Relaxed surfaces of TbPdIn (P-62m)

Miller indices refer to the conventional cell with roughly a = 7.7 Å, c = 3.8 Å. A slab's termination, or an adsorbate's site, needn't be the most stable one. Unless it was free, the lattice is the bulk crystal's, which may come from another functional.

A (11-21) slab (9 In, 9 Pd and 9 Tb atoms), relaxed in RPBE with the first 14 atoms held:
27
Lattice="8.7079 0 0 -1.5974 8.5601 0 0 0 22.3311" pbc="T T F"
In 5.31 6.392 6.43
Pd 7.043 8.479 6.547
In 2.67 0.544 6.955
In 0.045 2.725 6.955
Tb 3.251 3.914 7.146
Tb 5.914 0.877 7.643
Tb -0.223 5.975 7.643
Pd 6.181 3.963 7.803
Pd 2.762 6.803 7.803
Pd 1.838 2.212 9.22
In 0.04 0.048 9.253
Tb 5.082 6.119 9.723
In 4.515 2.752 9.899
In 1.877 4.943 9.899
Tb 7.74 3.099 10.311
Tb 1.627 8.177 10.311
Pd 6.168 0.449 10.596
Pd -0.691 6.146 10.596
Pd 3.634 4.375 12.033
In 1.844 2.219 12.218
Tb 6.908 8.317 12.371
In 6.241 5.024 12.811
In 3.794 7.056 12.811
Tb 5.064 1.813 12.92
Tb 0.853 5.311 12.92
Pd 7.9 2.75 13.099
Pd 1.254 8.271 13.099

A (11-21) slab (9 In, 9 Pd and 9 Tb atoms), relaxed in RPBE with the first 15 atoms held:
27
Lattice="8.7079 0 0 -1.5974 8.5601 0 0 0 22.3311" pbc="T T F"
Pd 7.915 2.768 6.701
Pd 1.269 8.288 6.701
Tb 5.077 1.832 6.9
Tb 0.869 5.327 6.9
In 6.251 5.044 7.001
In 3.812 7.07 7.001
Tb 6.924 8.336 7.451
In 1.857 2.236 7.608
Pd 3.648 4.391 7.798
Pd 6.192 0.465 9.22
Pd -0.679 6.172 9.22
Tb 7.732 3.119 9.472
Tb 1.647 8.172 9.472
In 4.515 2.752 9.932
In 1.877 4.943 9.932
Tb 5.06 6.091 10.03
Pd 1.835 2.209 10.51
In 0.072 0.087 10.566
Pd 6.195 3.976 12.004
Pd 2.772 6.819 12.004
Tb 5.937 0.892 12.178
Tb -0.213 6 12.178
Tb 3.264 3.929 12.666
In 2.686 0.585 12.848
In 0.082 2.747 12.848
In 5.322 6.407 13.348
Pd 7.058 8.497 13.273

A (11-21) slab with C added as an adsorbate (1 C, 9 In, 9 Pd and 9 Tb atoms), relaxed in RPBE with the first 14 atoms held:
28
Lattice="8.7079 0 0 -1.5974 8.5601 0 0 0 22.3311" pbc="T T F"
In 5.31 6.392 6.43
Pd 7.043 8.479 6.547
In 2.67 0.544 6.955
In 0.045 2.725 6.955
Tb 3.251 3.914 7.146
Tb 5.914 0.877 7.643
Tb -0.223 5.975 7.643
Pd 6.181 3.963 7.803
Pd 2.762 6.803 7.803
Pd 1.838 2.212 9.22
In 0.04 0.048 9.253
Tb 5.082 6.119 9.723
In 4.515 2.752 9.899
In 1.877 4.943 9.899
Tb 1.643 8.186 10.249
Tb 7.759 3.17 10.312
Pd 6.123 0.484 10.521
Pd -0.642 6.214 10.693
Pd 3.801 4.461 12.023
In 1.914 2.177 12.141
Tb 6.721 8.461 12.453
In 3.698 7.157 12.764
Tb 5.046 1.849 12.922
C -0.652 6.655 12.925
In 6.35 5.116 13.047
Pd 1.034 8.132 12.961
Pd 7.934 2.767 13.113
Tb 1.022 5.132 13.13

A (11-21) slab with C added as an adsorbate (1 C, 9 In, 9 Pd and 9 Tb atoms), relaxed in RPBE with the first 15 atoms held:
28
Lattice="8.7079 0 0 -1.5974 8.5601 0 0 0 22.3311" pbc="T T F"
Pd 7.915 2.768 6.701
Pd 1.269 8.288 6.701
Tb 5.077 1.832 6.9
Tb 0.869 5.327 6.9
In 6.251 5.044 7.001
In 3.812 7.07 7.001
Tb 6.924 8.336 7.451
In 1.857 2.236 7.608
Pd 3.648 4.391 7.798
Pd 6.192 0.465 9.22
Pd -0.679 6.172 9.22
Tb 7.732 3.119 9.472
Tb 1.647 8.172 9.472
In 4.515 2.752 9.932
In 1.877 4.943 9.932
Tb 5.073 6.104 10.105
Pd 1.837 2.254 10.473
In 0.1 0.105 10.588
Pd 2.161 6.994 12.04
Pd 6.279 3.713 12.085
Tb -0.405 5.865 12.15
Tb 6.008 0.419 12.253
C 4.129 6.464 12.265
Tb 3.396 4.178 12.692
In 2.601 0.795 12.847
In 0.109 2.633 12.868
Pd 7.108 8.364 13.35
In 5.67 6.098 13.919

A (11-21) slab with C added as an adsorbate (1 C, 9 In, 9 Pd and 9 Tb atoms), relaxed in RPBE with the first 15 atoms held:
28
Lattice="8.7079 0 0 -1.5974 8.5601 0 0 0 22.3311" pbc="T T F"
Pd 7.915 2.768 6.701
Pd 1.269 8.288 6.701
Tb 5.077 1.832 6.9
Tb 0.869 5.327 6.9
In 6.251 5.044 7.001
In 3.812 7.07 7.001
Tb 6.924 8.336 7.451
In 1.857 2.236 7.608
Pd 3.648 4.391 7.798
Pd 6.192 0.465 9.22
Pd -0.679 6.172 9.22
Tb 7.732 3.119 9.472
Tb 1.647 8.172 9.472
In 4.515 2.752 9.932
In 1.877 4.943 9.932
Tb 5.024 6.176 9.957
In 0.133 0.025 10.605
Pd 1.873 2.189 10.587
C 7.425 3.272 11.927
Pd 5.686 4.31 12.043
Pd 2.769 6.743 11.988
Tb 6.159 1.17 12.184
Tb -0.283 5.591 12.155
Tb 3.095 3.898 12.764
In 2.862 0.42 12.868
In 0.35 2.48 13.269
Pd -1.471 8.323 13.314
In 5.168 6.638 13.425

A (11-21) slab with C added as an adsorbate (1 C, 9 In, 9 Pd and 9 Tb atoms), relaxed in RPBE with the first 15 atoms held:
28
Lattice="8.7079 0 0 -1.5974 8.5601 0 0 0 22.3311" pbc="T T F"
Pd 7.915 2.768 6.701
Pd 1.269 8.288 6.701
Tb 5.077 1.832 6.9
Tb 0.869 5.327 6.9
In 6.251 5.044 7.001
In 3.812 7.07 7.001
Tb 6.924 8.336 7.451
In 1.857 2.236 7.608
Pd 3.648 4.391 7.798
Pd 6.192 0.465 9.22
Pd -0.679 6.172 9.22
Tb 7.732 3.119 9.472
Tb 1.647 8.172 9.472
In 4.515 2.752 9.932
In 1.877 4.943 9.932
Tb 5.056 6.067 10.065
Pd 1.802 2.124 10.513
In 0.05 0.015 10.571
C 0.897 3.824 11.696
Pd 2.7 6.823 12.033
Tb 5.785 0.725 12.149
Pd 6.02 3.834 12.088
Tb -0.296 5.784 12.16
Tb 3.041 3.769 12.716
In 2.509 0.437 12.855
In -0.275 2.473 13.109
Pd 6.866 8.282 13.245
In 5.144 6.211 13.394

A (11-21) slab with CH3 added as an adsorbate (1 C, 3 H, 9 In, 9 Pd and 9 Tb atoms), relaxed in RPBE with the first 15 atoms held:
31
Lattice="8.7079 0 0 -1.5974 8.5601 0 0 0 22.3311" pbc="T T F"
Pd 7.915 2.768 6.701
Pd 1.269 8.288 6.701
Tb 5.077 1.832 6.9
Tb 0.869 5.327 6.9
In 6.251 5.044 7.001
In 3.812 7.07 7.001
Tb 6.924 8.336 7.451
In 1.857 2.236 7.608
Pd 3.648 4.391 7.798
Pd 6.192 0.465 9.22
Pd -0.679 6.172 9.22
Tb 7.732 3.119 9.472
Tb 1.647 8.172 9.472
In 4.515 2.752 9.932
In 1.877 4.943 9.932
Tb 5.04 6.118 10.009
Pd 1.864 2.209 10.544
In 0.003 0.109 10.561
Pd 6.265 4.079 11.891
Pd 2.739 6.873 11.993
Tb -0.219 5.98 12.157
Tb 5.822 1.034 12.34
In 2.51 0.457 12.692
Tb 3.357 3.839 12.741
In 0.105 2.78 12.852
Pd 8.534 0.011 13.277
In 5.27 6.469 13.297
C 4.553 2.29 14.367
H 5.079 3.22 14.681
H 5.115 1.483 14.878
H 3.576 2.277 14.898

A (11-21) slab with CH3 added as an adsorbate (1 C, 3 H, 9 In, 9 Pd and 9 Tb atoms), relaxed in RPBE with the first 14 atoms held:
31
Lattice="8.7079 0 0 -1.5974 8.5601 0 0 0 22.3311" pbc="T T F"
In 5.31 6.392 6.43
Pd 7.043 8.479 6.547
In 2.67 0.544 6.955
In 0.045 2.725 6.955
Tb 3.251 3.914 7.146
Tb 5.914 0.877 7.643
Tb -0.223 5.975 7.643
Pd 6.181 3.963 7.803
Pd 2.762 6.803 7.803
Pd 1.838 2.212 9.22
In 0.04 0.048 9.253
Tb 5.082 6.119 9.723
In 4.515 2.752 9.899
In 1.877 4.943 9.899
Tb 7.759 3.05 10.29
Tb 1.633 8.19 10.313
Pd 6.18 0.428 10.567
Pd -0.716 6.1 10.555
Pd 3.532 4.337 12.045
In 1.829 2.164 12.233
Tb 6.956 8.199 12.461
In 6.151 4.868 12.648
In 3.742 7.023 12.748
Tb 5.018 1.692 12.894
Tb 0.734 5.331 12.958
Pd 7.882 2.672 13.065
Pd 1.172 8.216 13.163
C -0.347 7.153 14.704
H 7.291 7.416 14.874
H -0.312 6.125 15.137
H 0.205 7.773 15.434

A (11-21) slab with CH3 added as an adsorbate (1 C, 3 H, 9 In, 9 Pd and 9 Tb atoms), relaxed in RPBE with the first 15 atoms held:
31
Lattice="8.7079 0 0 -1.5974 8.5601 0 0 0 22.3311" pbc="T T F"
Pd 7.915 2.768 6.701
Pd 1.269 8.288 6.701
Tb 5.077 1.832 6.9
Tb 0.869 5.327 6.9
In 6.251 5.044 7.001
In 3.812 7.07 7.001
Tb 6.924 8.336 7.451
In 1.857 2.236 7.608
Pd 3.648 4.391 7.798
Pd 6.192 0.465 9.22
Pd -0.679 6.172 9.22
Tb 7.732 3.119 9.472
Tb 1.647 8.172 9.472
In 4.515 2.752 9.932
In 1.877 4.943 9.932
Tb 5.073 6.108 10.072
In 0.092 0.11 10.542
Pd 1.845 2.221 10.474
Pd 6.242 3.944 11.94
Pd 2.731 6.861 11.94
Tb 5.955 0.866 12.163
Tb -0.241 6.012 12.162
In 2.642 0.607 12.823
In 0.11 2.712 12.827
Tb 3.314 3.992 12.789
Pd 7.006 8.442 13.269
In 5.262 6.334 13.384
C 4.092 4.933 15.023
H 4.386 3.866 15.143
H 2.99 5.028 15.142
H 4.517 5.445 15.897
